Relaxed point defects in SbIn3Rh4Ir2S4 (P2)

Each is one defect in a periodic cell, named by the atoms that it adds and removes. Nearby atoms may have rearranged, and its site needn't be the most stable one. Unless it was free, the lattice is the bulk crystal's, which may come from another functional.

S in place of one Rh atom (In12Ir8Rh15S17Sb4, charge -3), loosely relaxed in r2SCAN:
56
Lattice="-6.5023 0 9.1092 3.2623 -5.6418 9.1132 3.2623 5.6418 9.1132" pbc="T T T"
S -0.163 0.069 2.776
Rh 1.492 0.076 4.426
Sb -3.155 0.057 4.593
S -0.135 1.649 5.163
In -0.03 -0.221 6.868
S 1.678 -2.862 7.508
S -3.217 0.081 7.467
S 1.669 2.762 7.498
In -1.612 -2.794 9.122
Ir 0.967 -1.375 9.137
Rh -1.629 -0.044 9.104
Rh 3.258 -3.086 9.174
Sb 3.225 -0.002 9.212
Rh 0.751 1.451 9.16
Sb 3.242 5.557 9.246
S -0.023 -0.03 10.73
In -3.294 0.029 11.353
In 1.641 2.804 11.375
In 1.694 -3.029 11.496
S -1.673 -2.816 12.003
S 3.292 0.001 12.04
S -1.565 2.842 12.042
In -4.884 -2.72 13.544
Rh -0.031 -3.03 13.576
Ir -2.422 -1.313 13.614
Ir 2.22 -1.271 13.612
Sb -0.076 -0.045 13.566
Rh 2.624 1.48 13.615
Ir 2.307 4.276 13.569
Rh -2.535 -4.12 13.678
Rh -2.538 1.509 13.66
Rh 0.04 2.533 13.668
S -3.406 0.051 15.195
S 1.694 2.791 15.231
S 1.207 -2.388 15.41
In -1.637 -2.736 15.922
In 3.301 -0.03 15.903
In -1.58 2.813 15.922
S -0.04 0.027 16.622
Ir -0.914 4.318 18.148
Rh -0.695 -4.137 18.19
In 1.651 -2.795 18.158
Ir 4.172 -1.373 18.181
Rh 1.608 -0.05 18.202
Rh 3.979 1.444 18.221
Rh -0.67 1.506 18.233
Rh -3.214 2.601 18.225
Ir -0.995 -1.295 18.255
S 3.23 -0.024 19.811
S -1.596 2.876 19.834
S -1.603 -2.846 19.875
In 0.059 0.05 20.5
Rh -1.572 -0.036 22.734
In -1.44 -2.63 22.753
Ir 1.08 -1.263 22.782
S 0.028 0.046 24.382

S in place of one Ir atom (In12Ir7Rh16S17Sb4, charge +1), relaxed in r2SCAN:
56
Lattice="-6.5023 0 9.1092 3.2623 -5.6418 9.1132 3.2623 5.6418 9.1132" pbc="T T T"
S 0.061 0.111 2.924
Ir -0.924 -1.195 4.547
In -0.001 0.079 6.843
S 1.62 -2.772 7.519
S -3.226 0.032 7.491
S 1.622 2.862 7.483
Rh 0.704 -4.132 9.14
Rh 3.252 -3.017 9.125
In -1.64 -2.76 9.118
Rh -1.625 -0.053 9.139
Rh 0.711 1.515 9.113
Ir 0.973 -1.281 9.157
Sb 3.267 0.024 9.167
S -0.013 0.074 10.75
In 1.478 -2.841 11.38
In -3.233 -0.02 11.374
In 1.654 2.889 11.377
S 3.291 0.136 11.969
S -1.586 2.821 12.049
S -1.692 -2.881 12.069
Rh 2.651 -3.995 13.573
Rh 2.412 1.483 13.593
Rh -0.054 -2.983 13.69
S 2.807 -1.635 13.69
Ir -2.417 -1.413 13.673
Rh 4.757 -0.215 13.736
Rh -4.841 0.001 13.659
Sb -0.017 -0.013 13.672
Rh -2.317 1.372 13.703
In -4.611 2.714 13.668
Rh 0.035 2.835 13.672
In 4.803 2.856 13.664
Ir -2.346 4.285 13.676
S 1.569 -2.881 15.311
S -3.243 -0.011 15.299
S 1.676 2.895 15.257
In -1.672 -2.833 15.949
In -1.59 2.846 15.944
In 3.237 0.215 15.986
S 0.021 0.002 16.578
Rh -0.704 -4.147 18.185
In 1.626 -2.78 18.224
Ir -0.961 -1.318 18.212
Rh 1.619 -0.065 18.215
Sb 6.513 0.004 18.214
Rh -0.685 1.495 18.155
Rh -3.239 2.62 18.196
Ir -0.942 4.321 18.198
Ir 4.21 -1.306 18.255
S -1.608 -2.834 19.841
S 3.213 0.026 19.842
S -1.612 2.803 19.811
In -0.035 0 20.495
Sb 3.226 0.009 22.78
Rh 0.614 1.429 22.796
S -0.081 -0.039 24.401

S in place of one In atom (In11Ir8Rh16S17Sb4, charge +1), relaxed in r2SCAN:
56
Lattice="-6.5023 0 9.1092 3.2623 -5.6418 9.1132 3.2623 5.6418 9.1132" pbc="T T T"
Sb 0.008 0.007 0.092
S 0.079 -0.085 2.913
In 1.614 -2.766 4.574
Ir -0.966 -1.314 4.559
Rh 1.613 -0.019 4.591
In 0.012 -0.021 6.819
S -3.282 0.037 7.471
S 1.602 2.874 7.492
S 1.797 -2.839 7.618
Ir 0.913 -1.295 9.039
Sb 3.237 0.025 9.044
Rh 0.688 -4.154 9.109
In -1.63 -2.765 9.105
Rh -1.646 0.001 9.065
Rh 0.722 1.519 9.128
Rh 3.108 -2.929 9.61
S -0.043 0.033 10.685
In -3.229 -0.014 11.379
In 1.614 2.841 11.386
S 1.817 -2.796 11.552
S 3.333 0.135 11.997
S -1.629 2.83 12.05
S -1.617 -2.852 12.073
Rh 2.474 -4.117 13.32
Ir 2.324 -1.382 13.358
Sb -0.006 0.014 13.549
Rh -2.568 -4.147 13.704
Rh -0.018 -3.035 13.733
Ir -2.288 -1.336 13.66
Rh 4.877 -0.07 13.68
Rh -2.516 1.486 13.685
Rh 2.535 1.478 13.66
Rh 0.003 2.632 13.662
S 1.775 -2.82 15.148
S -3.25 0.018 15.278
S 1.62 2.812 15.288
In -1.621 2.836 15.94
In -1.556 -2.796 15.951
In 3.29 0.095 15.956
S 0.033 0.007 16.568
Rh -0.8 -4.162 18.176
In 1.615 -2.797 18.222
Ir -0.967 -1.33 18.182
Rh 1.621 -0.097 18.208
Rh -0.699 1.472 18.166
Rh -3.239 2.632 18.192
Ir -0.914 4.296 18.218
Ir 4.248 -1.29 18.281
S 3.211 0.046 19.841
S -1.607 2.784 19.82
S -1.484 -2.803 19.88
In 0.02 0.043 20.487
In -1.591 -2.794 22.791
Ir 0.97 -1.304 22.794
Sb 3.243 -0.004 22.756
S -0.027 0.021 24.413

S in place of one In atom (In11Ir8Rh16S17Sb4, charge -1), relaxed in r2SCAN:
56
Lattice="-6.5023 0 9.1092 3.2623 -5.6418 9.1132 3.2623 5.6418 9.1132" pbc="T T T"
Sb -0.027 0.016 0.108
S 0.085 -0.066 2.916
Ir -0.923 -1.336 4.538
In -0.004 0.046 6.785
S -3.298 0.038 7.462
S 1.616 2.855 7.491
S 1.815 -2.848 7.614
Ir 0.856 -1.303 8.98
In -1.631 -2.765 9.063
Rh -1.671 0.015 9.069
Sb 3.205 0.002 9.064
Rh 0.715 1.499 9.125
Ir 0.949 4.323 9.158
Rh 3.058 -2.902 9.638
S -0.042 -0.001 10.677
In -3.23 -0.004 11.375
In 1.613 2.82 11.392
S 1.791 -2.804 11.716
S -1.642 -2.826 12.04
S 3.315 0.152 12
S -1.626 2.832 12.039
Rh 2.593 -4.159 13.444
Ir 2.417 -1.314 13.477
Sb 0.016 0.001 13.596
Rh -2.519 -4.164 13.684
Rh -0.026 -2.995 13.665
In -4.853 -2.772 13.689
Ir -2.319 -1.344 13.661
Rh -4.843 -0.051 13.681
Rh -2.5 1.474 13.677
Rh 2.578 1.515 13.683
Rh 0.005 2.644 13.653
S 1.686 -2.811 15.204
S -3.238 0.027 15.286
S 1.61 2.841 15.288
In -1.524 -2.797 15.922
In 3.265 0.033 15.927
In -1.622 2.838 15.933
S 0.032 -0.008 16.572
Rh -0.827 -4.163 18.171
In 1.608 -2.797 18.16
Ir -0.972 -1.346 18.183
Rh 1.603 -0.091 18.231
Rh -0.704 1.47 18.156
Rh 3.941 1.459 18.166
Rh -3.238 2.628 18.203
Ir -0.919 4.298 18.214
S 3.227 0.054 19.832
S -1.6 2.783 19.815
S -1.515 -2.807 19.88
In 0.009 0.038 20.483
Rh -1.58 -0.02 22.745
Sb 3.255 -0.009 22.722
In -1.574 -2.775 22.797
Ir 0.933 -1.334 22.793
S -0.015 0.033 24.404

S in place of one Sb atom (In12Ir8Rh16S17Sb3, charge -1), relaxed in r2SCAN:
56
Lattice="-6.5023 0 9.1092 3.2623 -5.6418 9.1132 3.2623 5.6418 9.1132" pbc="T T T"
S 0.115 0.038 3.048
In 1.629 -2.77 4.593
Ir -0.953 -1.313 4.569
Rh 1.626 -0.053 4.732
In -0.009 0.025 6.877
S 1.637 -2.88 7.513
S -3.302 0.047 7.505
S 1.669 2.858 7.487
Rh 3.255 -3.291 9.099
In -1.656 -2.762 9.147
Ir 0.974 -1.337 9.124
Ir -4.404 -1.206 9.108
Rh -1.657 -0.083 9.107
Sb 3.254 -0.046 9.099
Rh 0.704 1.531 9.124
Rh 3.256 2.522 9.114
Rh 0.658 -4.123 9.158
S 3.216 5.598 9.242
S -0.02 0.032 10.704
In 1.667 -2.835 11.398
In -3.274 0.018 11.415
In 1.661 2.857 11.396
S -1.611 -2.793 12.037
S 3.233 0.038 12.03
S -1.587 2.797 12.041
Rh -2.536 -4.151 13.653
Rh 2.565 -4.144 13.691
Rh 0.015 -3.047 13.657
In 4.888 -2.769 13.656
Ir -2.27 -1.312 13.692
Ir 2.289 -1.314 13.657
Sb 0 0.001 13.716
Rh -2.544 1.504 13.679
Rh 2.566 1.5 13.658
Rh 0.02 2.595 13.692
Sb -0.002 5.631 13.664
S 1.609 -2.798 15.307
S 1.641 2.809 15.309
S -3.164 0.038 15.351
In -1.632 -2.848 15.95
In 3.31 0.018 15.938
In -1.632 2.864 15.947
S 0.006 0.031 16.636
Rh -0.634 -4.11 18.222
In 1.663 -2.753 18.219
Ir -0.972 -1.34 18.226
Ir 4.392 -1.225 18.208
Rh 1.66 -0.059 18.242
Rh -0.693 1.536 18.219
S -1.649 -2.87 19.85
S 3.292 0.009 19.85
S -1.668 2.861 19.845
In 0.014 0.025 20.478
Ir 0.966 -1.32 22.744
Rh -1.617 -0.042 22.716
S -0.02 0.018 24.336

In in place of one S atom (In31Ir20Rh40S39Sb10, charge +3), relaxed in r2SCAN:
140
Lattice="0.0112 -5.6418 13.6678 3.2623 11.2836 9.1132 -13.0157 -5.6418 4.5506" pbc="T T T"
S 0.022 0.035 2.932
In -8.012 -2.726 4.094
Ir -0.932 -1.333 4.54
Rh -0.717 1.486 4.548
Ir -5.547 -1.315 4.568
Sb -3.227 -0.005 4.563
Rh 1.615 5.623 4.574
Rh -10.304 -4.062 4.802
S -1.601 -2.82 6.176
S -6.508 0.032 6.192
S -1.616 2.825 6.182
In -4.833 -2.803 6.837
In 0.005 5.665 6.849
In -8.56 -2.96 6.868
In -0.014 0.027 6.853
S -3.218 0.041 7.474
S 1.621 8.456 7.505
Sb -6.522 -0.039 9.042
Rh -11.397 -5.689 9.14
Sb -6.522 -5.631 9.127
Rh -3.972 -4.158 9.078
Rh -6.582 -2.964 9.05
In -1.62 -2.774 9.112
Ir -8.82 -1.391 9.127
Ir -4.176 -1.327 9.091
Rh -1.626 -0.036 9.119
Rh -9.03 1.478 9.129
Rh -3.976 1.482 9.087
Rh -6.508 2.634 9.116
In -1.623 2.865 9.12
Ir -4.195 4.317 9.103
Rh -1.621 5.602 9.128
Sb 3.244 11.244 9.141
In -11.379 -2.771 9.197
Rh 0.731 1.482 9.157
Ir 0.944 4.316 9.157
Rh 0.733 7.122 9.151
Rh -8.996 -4.151 9.254
S -4.928 -2.824 10.62
S -9.805 -5.651 10.726
S -9.769 0.004 10.677
S -4.869 2.814 10.73
S -0.026 0.026 10.75
S -0.02 5.676 10.76
In -3.244 -5.632 11.391
In -8.121 -2.77 11.444
In -3.254 0.026 11.393
In -8.11 2.844 11.395
In 1.627 2.847 11.401
In -3.246 5.623 11.396
In 1.633 8.486 11.395
S -6.474 -5.583 12.04
S -6.474 0.02 12.043
S -11.387 -2.813 12.077
S -1.6 -2.839 12.056
S -1.629 2.828 12.059
S -6.506 5.785 12.128
S -1.614 8.452 12.064
Ir -7.436 -6.94 13.641
Sb -0.011 0.022 13.641
Rh -7.211 1.485 13.644
In -4.864 2.85 13.639
Rh 2.544 7.13 13.642
Ir -12.074 -6.971 13.691
Rh -4.868 -5.672 13.667
Sb -9.762 -5.645 13.733
Rh -2.507 -4.165 13.692
Rh -7.213 -4.139 13.659
Rh -9.75 -2.997 13.697
Rh 0.057 -3.046 13.659
In -4.864 -2.776 13.719
Ir -2.281 -1.353 13.685
Ir -7.432 -1.314 13.68
Rh -4.86 -0.047 13.668
Rh -2.503 1.475 13.695
Rh -9.747 2.634 13.661
Rh 0.015 2.662 13.668
Ir -7.438 4.347 13.665
Ir -2.293 4.311 13.704
Rh -4.837 5.568 13.668
Sb 0.023 5.629 13.672
Rh -2.516 7.115 13.721
Rh 0.014 8.285 13.684
Sb -9.753 -0.015 13.769
S -8.117 -8.457 15.222
S -3.266 -5.611 15.3
S -8.108 -2.814 15.309
S -3.249 0.014 15.299
S -8.117 2.81 15.283
S 1.648 2.843 15.292
S -3.254 5.644 15.324
In -6.464 -5.575 15.948
In -11.402 -8.45 15.964
In -1.625 -2.806 15.956
In -6.475 0.032 15.957
In -1.611 2.831 15.96
In -6.562 5.436 16.008
S -9.722 -5.604 16.613
S -4.879 -2.814 16.616
S -9.719 0.032 16.597
S 0.021 0.029 16.593
S -4.863 2.809 16.613
S 0.034 5.654 16.592
Ir -10.739 -6.932 18.205
Rh -10.473 -4.145 18.207
Rh -3.24 -2.994 18.227
In -8.12 -2.769 18.236
Ir -10.68 -1.324 18.201
Ir -0.925 -1.326 18.223
Rh -8.118 -0.034 18.23
Sb -3.233 -0.008 18.23
Rh -0.714 1.487 18.199
Rh -3.237 2.646 18.241
In -8.121 2.847 18.236
In 1.636 2.867 18.243
Ir -0.932 4.321 18.222
Rh 1.638 5.599 18.223
Rh -8.124 -5.691 18.256
Rh -5.766 -4.158 18.261
Ir -5.553 -1.334 18.258
Rh -5.758 1.475 18.261
Ir -5.567 4.287 18.276
S -1.596 2.822 19.848
S -11.447 -8.354 19.9
S -6.517 0.025 19.859
In -9.785 -5.512 20.523
In -4.861 -2.8 20.513
In -9.753 0.022 20.505
In -4.845 2.829 20.517
S -8.125 -2.806 21.16
S -3.204 0.017 21.159
S -8.146 2.821 21.172
Sb -6.497 -0.017 22.726
Rh -3.952 1.478 22.741
Ir -8.809 -1.328 22.804
Rh -9.033 1.479 22.813
Rh -6.512 2.64 22.774
In -1.607 2.868 22.766
Ir 0.946 4.305 22.806
S -9.777 0.019 24.413

Sb in place of one In atom (In29Ir20Rh40S40Sb11, charge +2), relaxed in r2SCAN:
140
Lattice="0.0112 -5.6418 13.6678 3.2623 11.2836 9.1132 -13.0157 -5.6418 4.5506" pbc="T T T"
S 0.017 0.019 2.926
Rh -10.404 -4.105 4.52
Ir -0.945 -1.346 4.535
Rh -0.735 1.478 4.525
Sb -8.13 -2.785 4.552
Ir -5.52 -1.302 4.577
Sb -3.225 0.005 4.562
Rh 1.622 5.6 4.559
S -1.62 -2.832 6.168
S -6.526 0.027 6.192
S -1.625 2.822 6.167
In -9.77 -5.65 6.845
In -4.851 -2.801 6.846
In -0.002 0.022 6.835
In 0.004 5.661 6.832
S -8.138 -2.819 7.466
S -3.223 0.026 7.479
S 1.622 8.464 7.498
Rh -11.398 -5.684 9.112
Rh -9.037 -4.167 9.104
Rh -3.97 -4.161 9.082
Rh -6.503 -3.003 9.092
In -11.391 -2.78 9.119
In -1.62 -2.777 9.113
Ir -8.826 -1.333 9.109
Ir -4.187 -1.328 9.098
Sb -6.502 -0.013 9.135
Rh -1.621 -0.037 9.111
Rh -9.033 1.478 9.133
Rh -3.974 1.484 9.075
Rh 0.734 1.483 9.142
Rh -6.504 2.644 9.113
In -1.621 2.864 9.103
Ir -4.187 4.315 9.086
Ir 0.945 4.312 9.127
Rh -1.617 5.605 9.11
Rh 0.738 7.124 9.14
Sb 3.246 11.256 9.125
S -9.782 -5.601 10.728
S -4.873 -2.825 10.715
S -9.781 0.016 10.727
S -0.019 0.029 10.743
S -4.858 2.821 10.724
S -0.01 5.668 10.74
In -3.239 -5.624 11.385
In -8.132 -2.799 11.373
In -3.24 0.027 11.385
In -8.131 2.843 11.384
In -3.232 5.637 11.374
In 1.638 8.475 11.387
S -6.48 -5.622 12.04
S -11.398 -2.822 12.044
S -6.473 0.035 12.03
S -6.472 5.67 12.024
S -1.626 8.473 12.047
S -1.62 -2.82 12.053
S -1.62 2.832 12.055
Rh -7.225 -4.153 13.627
Rh -9.751 -2.994 13.65
Ir -7.434 -1.319 13.638
Rh -7.222 1.496 13.63
Rh 2.536 7.122 13.637
Ir -12.073 -6.969 13.675
Ir -7.432 -6.967 13.665
Sb -9.757 -5.652 13.657
Rh -4.868 -5.676 13.658
Rh -2.512 -4.159 13.69
Rh 0.032 -3.027 13.658
In -4.874 -2.778 13.659
Ir -2.3 -1.338 13.69
Sb -9.756 -0.015 13.659
Rh -4.864 -0.036 13.658
Sb -0.016 0.006 13.687
Rh -2.502 1.488 13.7
Rh -9.746 2.648 13.658
Rh 0.027 2.652 13.665
In -4.866 2.845 13.663
Ir -7.44 4.345 13.655
Ir -2.29 4.337 13.684
Rh -4.867 5.562 13.665
Sb 0.035 5.619 13.666
Rh -2.593 7.172 13.697
Rh -0.011 8.256 13.675
S -8.118 -8.456 15.304
S -3.269 -5.609 15.297
S -8.115 -2.813 15.271
S -3.266 0.027 15.296
S -8.11 2.829 15.275
S 1.666 2.82 15.281
S -3.266 5.665 15.309
In -11.409 -8.441 15.928
In -6.478 -5.591 15.927
In -11.369 -2.798 15.933
In -1.623 -2.81 15.945
In -6.494 0.026 15.939
In -1.612 2.838 15.95
S -9.736 -5.618 16.577
S -4.894 -2.817 16.605
S -9.723 0.03 16.581
S 0.029 0.028 16.593
S -4.882 2.823 16.61
S 0.039 5.663 16.593
Ir -10.741 -6.941 18.199
Rh -8.125 -5.784 18.217
Rh -10.448 -4.161 18.194
Rh -5.798 -4.166 18.235
Rh -3.262 -2.998 18.221
In -8.12 -2.768 18.219
Ir -10.672 -1.336 18.196
Ir -5.567 -1.333 18.244
Ir -0.939 -1.333 18.2
Rh -8.124 -0.027 18.217
Sb -3.247 -0.005 18.23
Rh -0.713 1.482 18.196
Rh -3.243 2.648 18.226
In -8.118 2.861 18.222
In 1.642 2.863 18.234
Ir -0.923 4.31 18.208
Rh 1.641 5.6 18.224
Rh -5.763 1.478 18.252
Ir -5.562 4.309 18.253
Sb -3.238 5.622 18.252
S -11.368 -8.454 19.837
S -1.601 2.819 19.84
S -6.523 0.029 19.854
In -9.766 -5.597 20.51
In -4.876 -2.802 20.502
In -9.748 0.017 20.499
In -4.867 2.838 20.512
S -8.129 -2.821 21.162
S -3.218 0.041 21.158
S -8.12 2.82 21.169
Ir -8.812 -1.333 22.796
Sb -6.496 -0.016 22.764
Rh -9.023 1.479 22.801
Rh -3.96 1.484 22.775
Rh -6.493 2.646 22.793
In -1.608 2.864 22.765
Ir 0.949 4.308 22.804
S -9.772 0.024 24.406

In in place of one Sb atom (In31Ir20Rh40S40Sb9, charge -2), relaxed in r2SCAN:
140
Lattice="0.0112 -5.6418 13.6678 3.2623 11.2836 9.1132 -13.0157 -5.6418 4.5506" pbc="T T T"
S 0.032 0.037 2.948
Rh -10.542 -4.185 4.516
In -8.154 -2.784 4.548
Sb -3.243 -0.009 4.543
Ir -5.56 -1.322 4.574
Ir -0.928 -1.317 4.557
Rh -0.714 1.491 4.55
S -1.609 -2.826 6.175
S -6.522 0.03 6.188
S -1.618 2.838 6.179
In -9.784 -5.618 6.811
In -4.868 -2.8 6.831
In 0.007 0.021 6.845
In 0.011 5.665 6.835
S -8.144 -2.81 7.495
S -3.22 0.031 7.482
Rh -11.383 -5.674 9.128
Rh -9.029 -4.159 9.129
Rh -3.971 -4.156 9.086
Rh -6.503 -2.995 9.107
In -11.383 -2.776 9.091
In -1.617 -2.779 9.126
Ir -8.825 -1.328 9.138
Ir -4.184 -1.327 9.092
Rh -11.386 -0.037 9.101
Sb -6.502 -0.015 9.14
Rh -1.622 -0.042 9.121
Rh -9.033 1.482 9.138
Rh -3.966 1.486 9.085
Rh 0.732 1.471 9.14
Rh -6.505 2.639 9.109
In -1.614 2.868 9.118
Ir -4.19 4.313 9.095
Ir 0.942 4.296 9.139
Rh -1.622 5.603 9.112
Rh 0.755 7.095 9.119
In 3.261 11.28 9.115
S -9.769 -5.609 10.747
S -4.863 -2.819 10.724
S -9.791 0.035 10.74
S -0.013 0.022 10.748
S -4.867 2.819 10.725
S -0.012 5.67 10.741
In -3.22 -5.62 11.405
In -8.135 -2.809 11.388
In -3.25 0.014 11.396
In 1.634 2.838 11.391
In -8.145 2.864 11.401
In -3.244 5.668 11.389
In 1.649 8.51 11.376
S -6.472 -5.614 12.033
S -11.396 -2.825 12.049
S -6.491 0.024 12.035
S -6.482 5.669 12.042
S -1.625 -2.817 12.061
S -1.63 2.823 12.058
S -1.621 8.469 12.054
Ir -7.434 -6.977 13.646
Rh -7.231 -4.157 13.631
Ir -7.449 -1.344 13.639
Rh -7.256 1.459 13.646
Ir -7.344 4.268 13.64
Rh -4.86 5.64 13.649
Rh 2.549 7.137 13.628
Ir -12.069 -6.979 13.694
Sb -9.746 -5.657 13.672
Rh -4.883 -5.647 13.68
Rh -2.46 -4.188 13.697
Rh -9.762 -3.006 13.664
Rh 0.013 -2.876 13.666
In -4.856 -2.786 13.667
Ir -2.349 -1.324 13.682
Sb -9.757 0.023 13.672
Rh -4.892 -0.036 13.67
Sb 0.012 -0.033 13.672
Rh -2.537 1.496 13.698
Rh 0.012 2.637 13.668
Rh -9.758 2.723 13.662
In -4.884 2.869 13.664
Ir -2.308 4.32 13.686
Sb 0.007 5.631 13.668
Rh -2.511 7.141 13.701
Rh 0.023 8.29 13.662
S -8.109 -8.467 15.278
S -3.261 -5.613 15.289
S -8.121 -2.823 15.275
S -3.282 0.034 15.297
S -8.113 2.842 15.27
S 1.656 2.825 15.278
S -3.272 5.681 15.298
In -6.49 -5.612 15.941
In -1.595 -2.818 15.931
In -6.507 0.029 15.936
In -1.615 2.845 15.941
In -11.397 -8.463 15.955
S -9.714 -5.611 16.587
S -4.878 -2.819 16.607
S -9.725 0.036 16.584
S 0.036 0.029 16.588
S -4.879 2.829 16.606
S 0.025 5.676 16.582
Ir -10.642 -6.964 18.212
Rh -8.104 -5.674 18.215
Rh -10.464 -4.149 18.184
Rh -3.234 -2.994 18.214
In -8.118 -2.776 18.215
Ir -10.688 -1.318 18.197
Ir -5.559 -1.326 18.239
Ir -0.922 -1.323 18.201
Rh -8.12 -0.036 18.214
Sb -3.24 -0.014 18.212
Rh -5.77 1.485 18.245
Rh -0.706 1.489 18.19
Rh -3.24 2.645 18.219
In -8.12 2.873 18.205
In 1.644 2.869 18.233
Ir -5.561 4.315 18.241
Ir -0.921 4.317 18.203
Sb -3.239 5.63 18.229
Rh 1.641 5.604 18.199
Rh -5.76 -4.154 18.256
S -11.367 -8.462 19.825
S -6.52 0.031 19.849
S -1.599 2.825 19.834
In -9.745 -5.621 20.495
In -4.861 -2.801 20.501
In -9.746 0.029 20.486
In -4.87 2.839 20.501
S -3.213 0.024 21.148
S -8.126 -2.828 21.154
S -8.12 2.832 21.154
S 1.627 2.841 21.17
Rh -3.951 1.487 22.745
Ir -8.81 -1.329 22.783
Sb -6.493 -0.015 22.809
Rh -9.023 1.477 22.777
Rh -6.491 2.637 22.783
In -1.603 2.867 22.782
Ir 0.856 4.264 22.804
S -9.777 0.032 24.382
